Relaxed structures from a DFT study of atomic H adsorbed on Ru(0001) precovered with 1.3 cymene per nm²

They can include metastable forms and reference structures, such as a clean host or a free molecule. Learned potentials proposed many of the starting structures, and made any amorphous part.

A slab (C20H29Ru100), relaxed in rev-vdW-DF2 with the first 50 atoms held:
149
Lattice="13.5531 0 0 -6.7765 11.7373 0 0 0 25" pbc="T T F"
Ru 0 1.565 6
Ru 2.711 1.565 6
Ru 5.421 1.565 6
Ru 8.132 1.565 6
Ru 10.842 1.565 6
Ru -1.355 3.912 6
Ru 1.355 3.912 6
Ru 4.066 3.912 6
Ru 6.777 3.912 6
Ru 9.487 3.912 6
Ru -2.711 6.26 6
Ru 0 6.26 6
Ru 2.711 6.26 6
Ru 5.421 6.26 6
Ru 8.132 6.26 6
Ru -4.066 8.607 6
Ru -1.355 8.607 6
Ru 1.355 8.607 6
Ru 4.066 8.607 6
Ru 6.776 8.607 6
Ru -5.421 10.955 6
Ru -2.711 10.955 6
Ru 0 10.955 6
Ru 2.711 10.955 6
Ru 5.421 10.955 6
Ru 1.355 0.782 8.138
Ru 4.066 0.782 8.138
Ru 6.777 0.782 8.138
Ru 9.487 0.782 8.138
Ru 12.198 0.782 8.138
Ru 0 3.13 8.138
Ru 2.711 3.13 8.138
Ru 5.421 3.13 8.138
Ru 8.132 3.13 8.138
Ru 10.843 3.13 8.138
Ru -1.355 5.477 8.138
Ru 1.355 5.477 8.138
Ru 4.066 5.477 8.138
Ru 6.777 5.477 8.138
Ru 9.487 5.477 8.138
Ru -2.711 7.825 8.138
Ru 0 7.825 8.138
Ru 2.711 7.825 8.138
Ru 5.421 7.825 8.138
Ru 8.132 7.825 8.138
Ru -4.066 10.172 8.138
Ru -1.355 10.172 8.138
Ru 1.355 10.172 8.138
Ru 4.066 10.172 8.138
Ru 6.777 10.172 8.138
Ru 4.065 3.91 10.248
Ru -0.001 1.563 10.264
Ru 2.71 1.563 10.275
Ru 5.425 1.562 10.277
Ru 8.138 1.559 10.274
Ru 10.839 1.566 10.253
Ru -1.357 3.902 10.279
Ru 1.36 3.912 10.29
Ru 6.774 3.912 10.286
Ru 9.49 3.906 10.28
Ru -2.709 6.254 10.257
Ru -0.004 6.258 10.289
Ru 2.71 6.254 10.276
Ru 5.422 6.253 10.275
Ru 8.129 6.262 10.281
Ru -4.064 8.608 10.274
Ru -1.356 8.608 10.276
Ru 1.356 8.607 10.276
Ru 4.066 8.6 10.272
Ru 6.777 8.607 10.277
Ru -2.709 10.948 10.286
Ru 2.712 10.949 10.272
Ru -5.424 10.956 10.257
Ru 0.005 10.954 10.259
Ru 5.418 10.954 10.272
Ru 1.352 0.746 12.316
Ru 6.787 0.749 12.32
Ru 0.005 3.133 12.342
Ru 8.137 3.138 12.336
Ru -1.333 5.514 12.332
Ru 6.817 5.504 12.349
Ru 9.467 5.52 12.325
Ru 0.019 7.825 12.341
Ru 8.113 7.83 12.337
Ru 2.688 7.859 12.325
Ru 5.443 7.86 12.324
Ru 4.07 10.121 12.332
Ru 1.323 10.154 12.331
Ru 6.807 10.155 12.328
Ru 4.07 0.743 12.35
Ru 9.472 0.757 12.4
Ru 12.216 0.761 12.358
Ru 2.684 3.109 12.368
Ru 5.451 3.111 12.361
Ru 1.31 5.506 12.354
Ru 4.068 5.529 12.415
Ru -2.705 7.812 12.352
Ru -4.095 10.167 12.354
Ru -1.324 10.169 12.357
Ru 10.828 3.193 12.457
H -2.71 9.378 13.416
H 4.076 0.37 14.234
C 12.104 2.378 14.37
C 5.286 4.745 14.41
C 2.845 4.771 14.412
C 11.995 0.929 14.495
C 9.676 2.627 14.468
C 2.815 3.323 14.533
C 5.29 3.295 14.523
C 10.677 0.344 14.62
C 9.524 1.179 14.563
C 4.043 2.578 14.62
H -0.458 2.807 14.611
C 10.97 3.256 14.597
C 4.074 5.516 14.556
H 9.378 5.56 14.608
H 8.796 3.224 14.748
H 1.914 5.299 14.684
H 6.227 5.256 14.681
H 4.441 9.965 14.709
H -1.632 5.17 14.773
H 6.187 2.844 14.949
H 12.83 0.39 14.954
H 8.59 0.793 14.98
H 1.909 2.889 14.956
H 3.202 7.435 15.043
H 4.988 7.415 15.045
H 1.859 0.829 15.149
C 4.026 1.133 15.1
H 2.759 10.331 15.207
C 3.791 10.707 15.222
H 6.18 0.817 15.319
C 4.088 6.826 15.298
C -2.358 4.558 15.362
C 9.933 5.387 15.557
C 2.734 0.73 15.813
C 5.26 0.743 15.92
H -3.371 6.383 15.95
H -3.986 11.409 16.105
H -1.605 11.433 16.239
H 9.235 4.9 16.258
H 4.146 10.743 16.27
H 4.084 6.651 16.39
H -0.742 3.762 16.627
H 2.573 1.339 16.718
C -1.712 4.269 16.728
H 5.36 1.379 16.814
H 11.184 3.626 17.337
H -1.549 5.208 17.278

A slab (C20H29Ru100), relaxed in rev-vdW-DF2 with the first 50 atoms held:
149
Lattice="13.5531 0 0 -6.7765 11.7373 0 0 0 25" pbc="T T F"
Ru 0 1.565 6
Ru 2.711 1.565 6
Ru 5.421 1.565 6
Ru 8.132 1.565 6
Ru 10.842 1.565 6
Ru -1.355 3.912 6
Ru 1.355 3.912 6
Ru 4.066 3.912 6
Ru 6.777 3.912 6
Ru 9.487 3.912 6
Ru -2.711 6.26 6
Ru 0 6.26 6
Ru 2.711 6.26 6
Ru 5.421 6.26 6
Ru 8.132 6.26 6
Ru -4.066 8.607 6
Ru -1.355 8.607 6
Ru 1.355 8.607 6
Ru 4.066 8.607 6
Ru 6.776 8.607 6
Ru -5.421 10.955 6
Ru -2.711 10.955 6
Ru 0 10.955 6
Ru 2.711 10.955 6
Ru 5.421 10.955 6
Ru 1.355 0.782 8.138
Ru 4.066 0.782 8.138
Ru 6.777 0.782 8.138
Ru 9.487 0.782 8.138
Ru 12.198 0.782 8.138
Ru 0 3.13 8.138
Ru 2.711 3.13 8.138
Ru 5.421 3.13 8.138
Ru 8.132 3.13 8.138
Ru 10.843 3.13 8.138
Ru -1.355 5.477 8.138
Ru 1.355 5.477 8.138
Ru 4.066 5.477 8.138
Ru 6.777 5.477 8.138
Ru 9.487 5.477 8.138
Ru -2.711 7.825 8.138
Ru 0 7.825 8.138
Ru 2.711 7.825 8.138
Ru 5.421 7.825 8.138
Ru 8.132 7.825 8.138
Ru -4.066 10.172 8.138
Ru -1.355 10.172 8.138
Ru 1.355 10.172 8.138
Ru 4.066 10.172 8.138
Ru 6.777 10.172 8.138
Ru 2.707 1.567 10.249
Ru 8.127 6.263 10.247
Ru -0.002 1.566 10.276
Ru 5.416 1.567 10.276
Ru 8.131 1.564 10.284
Ru 10.843 1.567 10.276
Ru -1.362 3.917 10.275
Ru 1.354 3.914 10.276
Ru 4.061 3.91 10.271
Ru 6.78 3.915 10.288
Ru 9.482 3.913 10.275
Ru -2.713 6.264 10.275
Ru -0.001 6.258 10.276
Ru 2.707 6.257 10.259
Ru 5.418 6.258 10.278
Ru -4.066 8.603 10.289
Ru -1.354 8.608 10.284
Ru 1.358 8.608 10.275
Ru 4.06 8.611 10.286
Ru 6.777 8.611 10.277
Ru -5.422 10.96 10.271
Ru -2.715 10.958 10.277
Ru -0.007 10.959 10.255
Ru 2.712 10.953 10.275
Ru 5.422 10.96 10.258
Ru 6.825 0.775 12.323
Ru 9.497 0.797 12.342
Ru 12.164 0.763 12.332
Ru 5.431 3.119 12.342
Ru 10.856 3.095 12.325
Ru -1.318 5.483 12.325
Ru 1.356 5.517 12.332
Ru 4.032 5.492 12.319
Ru -0.007 7.809 12.342
Ru -1.325 10.134 12.323
Ru -4.051 10.169 12.342
Ru 6.747 10.195 12.318
Ru 1.329 0.768 12.371
Ru 4.122 0.75 12.429
Ru 8.134 3.074 12.353
Ru -0.044 3.155 12.35
Ru 2.71 3.16 12.371
Ru 6.743 5.46 12.365
Ru 9.528 5.455 12.399
Ru 2.694 7.801 12.356
Ru 5.389 7.844 12.354
Ru -2.66 7.85 12.353
Ru 8.131 7.864 12.365
Ru 1.341 10.181 12.353
Ru 4.078 10.2 12.356
H 2.697 9.398 13.415
H 5.013 8.062 14.214
H -0.275 3.289 14.328
C 2.9 0.051 14.405
C 4.12 2.163 14.405
C 8.193 4.81 14.406
C 9.434 6.918 14.407
C 1.634 0.761 14.53
C 2.872 2.904 14.53
C 6.938 5.53 14.528
C 9.467 5.479 14.537
C 8.196 7.665 14.53
C 4.167 0.727 14.565
C 1.626 2.194 14.646
C 6.937 6.969 14.613
H 5.04 2.71 14.677
H 8.169 3.742 14.682
H -3.197 7.457 14.683
H -3.89 10.717 14.678
H 2.944 3.907 14.949
H 0.802 0.197 14.952
H 6.272 0.539 15.038
H 10.655 3.744 15.021
H 6.098 4.98 14.951
H -1.994 5.284 15.027
H 8.27 8.667 14.951
H -1.394 10.735 15.038
C 5.689 7.704 15.085
C 0.39 2.908 15.182
H 6.51 9.731 15.162
C 5.306 0.07 15.295
H 12.579 1.195 15.338
C 10.592 4.816 15.281
H 1.19 4.946 15.333
H 4.334 5.995 15.268
C 5.981 9.017 15.815
C 4.72 6.826 15.881
C -0.539 1.983 15.975
C 0.725 4.177 15.971
H 5.033 9.494 16.103
H 3.85 7.426 16.186
H 5.16 0.154 16.388
H -1.376 2.563 16.388
H -0.196 4.612 16.383
H 10.441 4.9 16.375
H 6.581 8.842 16.723
H -0.002 1.511 16.813
H 1.403 3.951 16.81
H 5.203 6.418 16.783

A slab (C20H29Ru100), relaxed in rev-vdW-DF2 with the first 50 atoms held:
149
Lattice="13.5531 0 0 -6.7765 11.7373 0 0 0 25" pbc="T T F"
Ru 0 1.565 6
Ru 2.711 1.565 6
Ru 5.421 1.565 6
Ru 8.132 1.565 6
Ru 10.842 1.565 6
Ru -1.355 3.912 6
Ru 1.355 3.912 6
Ru 4.066 3.912 6
Ru 6.777 3.912 6
Ru 9.487 3.912 6
Ru -2.711 6.26 6
Ru 0 6.26 6
Ru 2.711 6.26 6
Ru 5.421 6.26 6
Ru 8.132 6.26 6
Ru -4.066 8.607 6
Ru -1.355 8.607 6
Ru 1.355 8.607 6
Ru 4.066 8.607 6
Ru 6.776 8.607 6
Ru -5.421 10.955 6
Ru -2.711 10.955 6
Ru 0 10.955 6
Ru 2.711 10.955 6
Ru 5.421 10.955 6
Ru 1.355 0.782 8.138
Ru 4.066 0.782 8.138
Ru 6.777 0.782 8.138
Ru 9.487 0.782 8.138
Ru 12.198 0.782 8.138
Ru 0 3.13 8.138
Ru 2.711 3.13 8.138
Ru 5.421 3.13 8.138
Ru 8.132 3.13 8.138
Ru 10.843 3.13 8.138
Ru -1.355 5.477 8.138
Ru 1.355 5.477 8.138
Ru 4.066 5.477 8.138
Ru 6.777 5.477 8.138
Ru 9.487 5.477 8.138
Ru -2.711 7.825 8.138
Ru 0 7.825 8.138
Ru 2.711 7.825 8.138
Ru 5.421 7.825 8.138
Ru 8.132 7.825 8.138
Ru -4.066 10.172 8.138
Ru -1.355 10.172 8.138
Ru 1.355 10.172 8.138
Ru 4.066 10.172 8.138
Ru 6.777 10.172 8.138
Ru 2.706 1.567 10.25
Ru 8.128 6.263 10.248
Ru -0.003 1.565 10.275
Ru 5.416 1.567 10.277
Ru 8.131 1.563 10.285
Ru 10.843 1.567 10.275
Ru -1.363 3.917 10.275
Ru 1.354 3.913 10.277
Ru 4.061 3.91 10.268
Ru 6.78 3.915 10.289
Ru 9.482 3.913 10.275
Ru -2.714 6.264 10.276
Ru -0.001 6.258 10.276
Ru 2.707 6.257 10.258
Ru 5.418 6.258 10.278
Ru -4.066 8.603 10.288
Ru -1.355 8.608 10.284
Ru 1.358 8.607 10.275
Ru 4.06 8.61 10.285
Ru 6.777 8.611 10.278
Ru -5.423 10.961 10.272
Ru -2.714 10.959 10.276
Ru -0.007 10.959 10.255
Ru 2.712 10.952 10.275
Ru 5.422 10.959 10.259
Ru 6.823 0.776 12.324
Ru 9.496 0.796 12.342
Ru 12.162 0.761 12.331
Ru 5.431 3.122 12.342
Ru 10.854 3.096 12.324
Ru -0.045 3.154 12.349
Ru -1.319 5.483 12.326
Ru 1.355 5.515 12.332
Ru 4.031 5.491 12.318
Ru -0.008 7.809 12.342
Ru -1.324 10.134 12.323
Ru -4.049 10.171 12.342
Ru 6.747 10.194 12.319
Ru 4.12 0.748 12.429
Ru 1.326 0.767 12.376
Ru 8.134 3.074 12.353
Ru 2.708 3.157 12.367
Ru 6.742 5.46 12.365
Ru 9.526 5.454 12.399
Ru 2.692 7.8 12.356
Ru 5.388 7.843 12.354
Ru -2.66 7.851 12.354
Ru 8.13 7.865 12.366
Ru 1.341 10.181 12.353
Ru 4.077 10.198 12.356
H 2.697 9.398 13.415
H 5 8.047 14.211
H -0.292 3.261 14.331
C 2.932 0.026 14.409
C 4.078 2.179 14.404
C 8.215 4.814 14.409
C 9.419 6.943 14.404
C 1.645 0.696 14.54
C 2.806 2.881 14.522
C 6.949 5.513 14.53
C 9.478 5.505 14.538
C 8.169 7.669 14.53
C 4.175 0.746 14.565
C 1.584 2.124 14.644
C 6.922 6.951 14.614
H 4.979 2.757 14.676
H 8.209 3.746 14.686
H -3.22 7.498 14.678
H -3.823 10.694 14.686
H 0.828 0.103 14.95
H 6.288 0.626 15.028
H 10.691 3.793 15.033
H 2.844 3.882 14.952
H 6.118 4.949 14.952
H -1.978 5.343 15.024
H 8.226 8.672 14.952
C 5.661 7.664 15.084
H -1.333 10.797 15.053
H 12.534 1.066 15.154
C 0.326 2.799 15.18
H 4.322 5.937 15.195
H 6.452 9.699 15.227
C 5.337 0.131 15.296
C 10.614 4.865 15.285
H 1.095 4.828 15.519
C 4.682 6.759 15.835
C -0.642 1.827 15.858
C 5.932 8.959 15.856
C 0.637 4 16.083
H 3.796 7.342 16.129
H 12.037 2.375 16.236
H 4.976 9.414 16.154
H 5.196 0.226 16.39
H 10.464 4.957 16.378
H -0.294 4.382 16.523
H -0.16 1.321 16.71
H 5.145 6.337 16.742
H 6.531 8.764 16.76
H 1.312 3.709 16.904

A slab (C20H29Ru100), relaxed in rev-vdW-DF2 with the first 50 atoms held:
149
Lattice="13.5531 0 0 -6.7765 11.7373 0 0 0 25" pbc="T T F"
Ru 0 1.565 6
Ru 2.711 1.565 6
Ru 5.421 1.565 6
Ru 8.132 1.565 6
Ru 10.842 1.565 6
Ru -1.355 3.912 6
Ru 1.355 3.912 6
Ru 4.066 3.912 6
Ru 6.777 3.912 6
Ru 9.487 3.912 6
Ru -2.711 6.26 6
Ru 0 6.26 6
Ru 2.711 6.26 6
Ru 5.421 6.26 6
Ru 8.132 6.26 6
Ru -4.066 8.607 6
Ru -1.355 8.607 6
Ru 1.355 8.607 6
Ru 4.066 8.607 6
Ru 6.776 8.607 6
Ru -5.421 10.955 6
Ru -2.711 10.955 6
Ru 0 10.955 6
Ru 2.711 10.955 6
Ru 5.421 10.955 6
Ru 1.355 0.782 8.138
Ru 4.066 0.782 8.138
Ru 6.777 0.782 8.138
Ru 9.487 0.782 8.138
Ru 12.198 0.782 8.138
Ru 0 3.13 8.138
Ru 2.711 3.13 8.138
Ru 5.421 3.13 8.138
Ru 8.132 3.13 8.138
Ru 10.843 3.13 8.138
Ru -1.355 5.477 8.138
Ru 1.355 5.477 8.138
Ru 4.066 5.477 8.138
Ru 6.777 5.477 8.138
Ru 9.487 5.477 8.138
Ru -2.711 7.825 8.138
Ru 0 7.825 8.138
Ru 2.711 7.825 8.138
Ru 5.421 7.825 8.138
Ru 8.132 7.825 8.138
Ru -4.066 10.172 8.138
Ru -1.355 10.172 8.138
Ru 1.355 10.172 8.138
Ru 4.066 10.172 8.138
Ru 6.777 10.172 8.138
Ru 4.064 3.91 10.248
Ru -0.001 1.563 10.264
Ru 2.71 1.563 10.275
Ru 5.424 1.562 10.277
Ru 8.138 1.559 10.274
Ru 10.839 1.566 10.254
Ru -1.357 3.902 10.279
Ru 1.36 3.912 10.29
Ru 6.774 3.912 10.286
Ru 9.49 3.906 10.28
Ru -2.709 6.254 10.257
Ru -0.004 6.258 10.289
Ru 2.71 6.254 10.276
Ru 5.422 6.253 10.275
Ru 8.129 6.262 10.281
Ru -4.064 8.608 10.274
Ru -1.356 8.608 10.277
Ru 1.356 8.607 10.276
Ru 4.066 8.6 10.272
Ru 6.777 8.607 10.277
Ru -2.709 10.948 10.286
Ru 2.712 10.949 10.272
Ru -5.424 10.956 10.257
Ru 0.005 10.954 10.259
Ru 5.418 10.954 10.272
Ru 1.352 0.746 12.316
Ru 6.787 0.749 12.321
Ru 0.005 3.133 12.342
Ru 8.137 3.138 12.336
Ru -1.333 5.514 12.332
Ru 6.817 5.504 12.349
Ru 9.467 5.52 12.325
Ru 0.019 7.825 12.341
Ru 8.113 7.83 12.337
Ru 2.688 7.859 12.324
Ru 5.443 7.86 12.324
Ru 4.07 10.121 12.332
Ru 1.323 10.154 12.331
Ru 6.807 10.155 12.328
Ru 4.07 0.742 12.35
Ru 9.472 0.757 12.401
Ru 12.216 0.761 12.358
Ru 2.683 3.109 12.369
Ru 5.45 3.111 12.361
Ru 1.31 5.506 12.354
Ru 4.068 5.529 12.416
Ru -2.705 7.813 12.352
Ru -4.095 10.167 12.354
Ru -1.324 10.169 12.357
Ru 10.828 3.193 12.457
H -2.71 9.378 13.416
H 4.085 0.374 14.237
C 12.103 2.376 14.37
C 5.286 4.739 14.41
C 2.845 4.78 14.412
C 11.992 0.928 14.495
C 9.676 2.629 14.469
C 2.807 3.332 14.534
C 5.283 3.289 14.522
C 10.673 0.345 14.62
C 9.521 1.182 14.564
C 4.03 2.58 14.621
H -0.458 2.804 14.611
C 10.972 3.256 14.597
C 4.078 5.518 14.557
H 9.382 5.563 14.609
H 8.797 3.228 14.749
H 6.23 5.245 14.68
H 1.918 5.314 14.686
H 4.432 9.965 14.707
H -1.628 5.17 14.767
H 6.176 2.833 14.948
H 12.826 0.387 14.955
H 8.586 0.797 14.98
H 1.899 2.904 14.957
H 3.217 7.441 15.045
H 5.003 7.412 15.042
H 1.837 0.834 15.101
C 4.005 1.135 15.102
H 2.752 10.334 15.209
C 3.785 10.708 15.222
C 4.101 6.828 15.298
H 6.154 0.822 15.376
C -2.352 4.559 15.359
C 9.94 5.39 15.557
C 2.698 0.728 15.784
H -3.362 6.387 15.948
C 5.22 0.753 15.954
H -4.03 11.404 16.066
H 9.242 4.905 16.26
H 4.142 10.742 16.269
H -1.654 11.446 16.282
H 4.099 6.652 16.39
H -0.732 3.765 16.62
H 2.518 1.328 16.691
C -1.702 4.273 16.724
H 5.297 1.398 16.845
H 11.195 3.632 17.337
H -1.535 5.214 17.27
